Relaxed structures: P21 HfZrO4(10-2) [ferroelectric hafnia (210)] on Pnma Ca2GeO4(010)

1 cell of HfZrO4(10-2) on 1 of Ca2GeO4(010), with [010] along [001]; the film is strained by +3.5% and −0.1% in the plane and −0.7% along its normal. The learned potential PET-MAD placed the film on the substrate, for up to three pairs of terminations. DFT then relaxed up to 6 Å on each side of the interface, with the rest of the substrate held and the rest of the film rigid, and the same atoms of each slab alone.

The interface (24 Ca, 12 Ge, 16 Hf, 112 O and 16 Zr atoms), relaxed in r2SCAN+rVV10:
180
Lattice="5.2371 0 0 0 11.3542 0 0 0 51.84" pbc="T T F"
Ca 4.988 0.56 6.634
O 3.812 9.83 6.589
O 4.711 2.891 7.046
O 4.401 6.026 7.794
O 1.135 10.409 7.889
Ge 5.043 4.382 8.005
Ca 5.108 8.162 8.01
Ge 2.886 10.291 7.996
O 1.52 4.49 8.167
O 3.558 0.561 8.268
Ca 2.704 2.634 8.405
O 3.619 9.378 9.337
O 4.139 3.944 9.521
Ca 2.712 5.812 9.492
Ca 5.197 11.231 9.793
O 1.396 1.783 10.047
O 1.077 7.643 9.962
O 1.18 5.205 11.332
O 3.982 1.031 11.396
Ge 2.241 1.061 11.418
Ca 5.233 3.231 11.395
Ge 0.38 6.785 11.356
O 3.871 6.766 11.368
Ca 2.645 8.812 11.429
O 1.508 10.787 11.428
O 1.487 1.864 12.788
O 1.132 7.541 12.788
Ca 0 0 13.081
Ca 2.619 5.677 13.081
O 4.105 3.813 13.373
O 3.75 9.49 13.373
O 3.729 0.528 14.773
Ca 2.577 2.505 14.773
O 1.386 4.622 14.773
Ge 4.877 4.583 14.773
O 4.126 6.205 14.773
Ca 0.042 8.182 14.773
O 1.232 10.299 14.773
Ge 2.979 10.26 14.773
O 4.105 3.813 16.173
O 3.75 9.49 16.173
Ca 0 0 16.465
Ca 2.619 5.677 16.465
O 1.487 1.864 16.758
O 1.132 7.541 16.758
Ge 2.258 1.094 18.157
O 4.005 1.055 18.157
Ca 5.195 3.172 18.157
O 1.111 5.149 18.157
O 3.851 6.732 18.157
Ge 0.36 6.771 18.157
Ca 2.66 8.849 18.157
O 1.508 10.826 18.157
O 1.487 1.864 19.558
O 1.132 7.541 19.558
Ca 0 0 19.85
Ca 2.619 5.677 19.85
O 4.105 3.813 20.142
O 3.75 9.49 20.142
Ca 2.597 2.475 21.528
O 1.378 4.611 21.522
Ge 4.873 4.59 21.53
O 4.123 6.211 21.523
Ca 0.022 8.207 21.456
O 3.764 0.504 21.578
O 1.249 10.296 21.552
Ge 2.993 10.258 21.56
O 4.095 3.864 22.945
O 3.752 9.444 22.944
Ca 2.591 5.686 23.168
O 1.107 7.51 23.352
Ca 0.038 11.277 23.375
O 1.447 1.878 23.451
Ge 0.259 6.787 24.695
Ge 2.367 1.179 24.792
O 4.083 1.215 24.759
Ca 5.232 3.137 24.854
O 1.027 5.211 24.891
O 3.761 6.702 24.915
Ca 2.67 8.945 24.935
O 1.697 10.939 24.978
O 0.89 7.799 26.011
O 1.97 2.394 26.089
Ca 2.569 5.381 26.543
O 4.198 3.788 27.212
O 3.742 9.345 27.152
Zr 5.097 7.97 27.775
Hf 2.891 2.244 27.877
O 3.85 6.346 28.07
O 4.14 0.69 28.179
O 1.155 6.157 28.256
O 1.594 0.625 28.395
O 1.5 8.694 28.718
Zr 2.8 10.354 28.678
O 1.609 3.491 28.851
Hf 5.055 4.681 28.867
O 4.17 2.874 29.723
Hf 2.465 6.908 29.678
O 4.085 8.315 29.693
Zr 0.079 0.986 29.873
O 3.947 10.764 30.347
O 3.771 5.389 30.442
O 1.147 5.239 30.648
O 1.287 10.642 30.584
O 1.808 1.748 30.937
Zr 2.484 3.64 30.957
O 1.655 7.901 31.262
Hf 5.174 9.155 31.263
Hf 2.592 0.066 32.024
O 4.41 1.227 31.973
Zr 5.13 5.556 32.316
O 4.354 7.433 32.278
O 3.831 3.858 32.588
O 1.209 3.744 32.802
O 3.827 9.846 32.771
O 1.212 9.749 32.95
O 1.774 6.163 33.258
Zr 2.515 8.063 33.255
O 1.743 1.073 33.556
Hf 5.143 2.234 33.559
Hf 2.522 4.468 34.327
O 4.36 5.628 34.331
O 4.393 0.538 34.627
Zr 5.133 9.996 34.631
O 3.831 8.309 34.934
O 3.827 2.959 35.082
O 1.209 8.21 35.112
O 1.212 2.862 35.261
Zr 2.515 1.175 35.566
O 1.774 10.63 35.569
O 1.743 5.54 35.867
Hf 5.143 6.701 35.869
Hf 2.522 8.935 36.638
O 4.36 10.095 36.642
Zr 5.133 3.108 36.942
O 4.393 5.005 36.938
O 3.831 1.421 37.245
O 1.209 1.323 37.423
O 3.827 7.426 37.392
O 1.212 7.329 37.572
O 1.774 3.743 37.88
Zr 2.515 5.642 37.877
O 1.743 10.007 38.178
Hf 5.143 11.168 38.18
Hf 2.522 2.048 38.949
O 4.36 3.208 38.953
O 4.393 9.472 39.249
Zr 5.133 7.575 39.252
O 3.831 5.888 39.556
O 3.827 0.539 39.703
O 1.209 5.79 39.734
O 1.212 0.441 39.883
O 1.759 8.196 40.208
Zr 2.491 10.076 40.195
O 1.815 3.08 40.535
Hf 0.002 4.209 40.478
Hf 2.587 6.479 41.211
O 4.312 7.709 41.279
Zr 5.043 0.604 41.502
O 4.442 2.547 41.544
O 3.933 4.989 41.949
O 3.745 10.354 41.864
O 1.124 10.277 42.068
O 1.358 4.907 42.17
Zr 2.764 3.316 42.625
O 1.453 1.438 42.717
O 1.536 7.394 42.778
Hf 5.032 8.793 42.909
O 4.095 0.878 43.556
Hf 2.384 10.915 43.721
Zr 0.205 5.259 43.853
O 4.198 6.96 43.908
O 4.259 3.639 44.207
O 1.578 3.549 44.288
O 3.664 9.431 44.277
Hf 0.377 1.951 44.376
O 1.145 9.287 44.456
Zr 2.384 7.692 44.57
O 1.52 0.599 45.2
O 1.342 6.171 45.253

The strained slab of P21 HfZrO4(10-2) [ferroelectric hafnia (210)] alone (16 Hf, 64 O and 16 Zr atoms), relaxed in r2SCAN+rVV10:
96
Lattice="5.2371 0 0 0 11.3542 0 0 0 32" pbc="T T F"
O 3.937 9.48 7.007
O 4.136 3.698 7.061
Zr 4.996 7.957 7.67
O 3.753 6.369 7.794
Hf 2.999 2.344 7.883
O 4.195 0.747 7.975
O 1.038 6.217 7.972
O 1.637 0.657 8.062
O 1.563 8.689 8.355
Zr 2.825 10.385 8.411
Hf 4.995 4.739 8.534
O 1.478 3.424 8.706
Hf 2.406 6.861 9.338
O 4.076 2.868 9.539
O 4.145 8.265 9.469
Zr 0.149 0.983 9.628
O 3.983 10.751 10.093
O 3.73 5.385 10.182
O 1.321 10.655 10.306
O 1.115 5.304 10.385
O 1.845 1.744 10.705
Zr 2.421 3.7 10.74
O 1.695 7.942 10.98
Hf 5.206 9.169 11.038
O 4.447 1.217 11.725
Hf 2.624 0.085 11.772
O 4.381 7.455 12.049
Zr 5.107 5.576 12.054
O 3.825 3.865 12.343
O 3.828 9.857 12.52
O 1.209 3.754 12.55
O 1.213 9.76 12.699
O 1.774 6.174 13.007
Zr 2.516 8.073 13.004
O 1.744 1.084 13.305
Hf 5.143 2.244 13.307
Hf 2.523 4.479 14.076
O 4.36 5.639 14.08
O 4.394 0.548 14.376
Zr 5.133 10.006 14.38
O 3.832 8.319 14.683
O 3.828 2.97 14.83
O 1.209 8.221 14.861
O 1.213 2.872 15.01
Zr 2.516 1.186 15.315
O 1.774 10.641 15.318
O 1.744 5.551 15.615
Hf 5.143 6.711 15.618
Hf 2.523 8.946 16.386
O 4.36 10.106 16.39
Zr 5.133 3.119 16.69
O 4.394 5.016 16.687
O 3.832 1.432 16.994
O 3.828 7.436 17.141
O 1.209 1.334 17.172
O 1.213 7.339 17.32
O 1.774 3.754 17.628
Zr 2.516 5.653 17.626
O 1.744 10.018 17.926
Hf 5.143 11.178 17.929
Hf 2.523 2.058 18.697
O 4.36 3.218 18.701
Zr 5.133 7.586 19.001
O 4.394 9.482 18.998
O 3.832 5.899 19.305
O 3.828 0.549 19.452
O 1.209 5.801 19.483
O 1.213 0.452 19.631
Zr 2.491 10.087 19.944
O 1.759 8.206 19.956
Hf 0.003 4.22 20.227
O 1.816 3.091 20.283
Hf 2.587 6.489 20.96
O 4.312 7.719 21.028
Zr 5.044 0.615 21.251
O 4.443 2.558 21.293
O 3.745 10.365 21.613
O 3.933 5 21.698
O 1.125 10.288 21.816
O 1.358 4.917 21.919
Zr 2.765 3.327 22.374
O 1.454 1.449 22.466
O 1.536 7.404 22.526
Hf 5.032 8.804 22.658
O 4.095 0.888 23.305
Hf 2.385 10.925 23.47
Zr 0.205 5.269 23.602
O 4.198 6.971 23.657
O 1.578 3.56 24.036
O 4.259 3.65 23.956
O 3.664 9.442 24.026
Hf 0.377 1.962 24.124
O 1.145 9.297 24.205
Zr 2.384 7.703 24.318
O 1.521 0.609 24.948
O 1.343 6.181 25.002
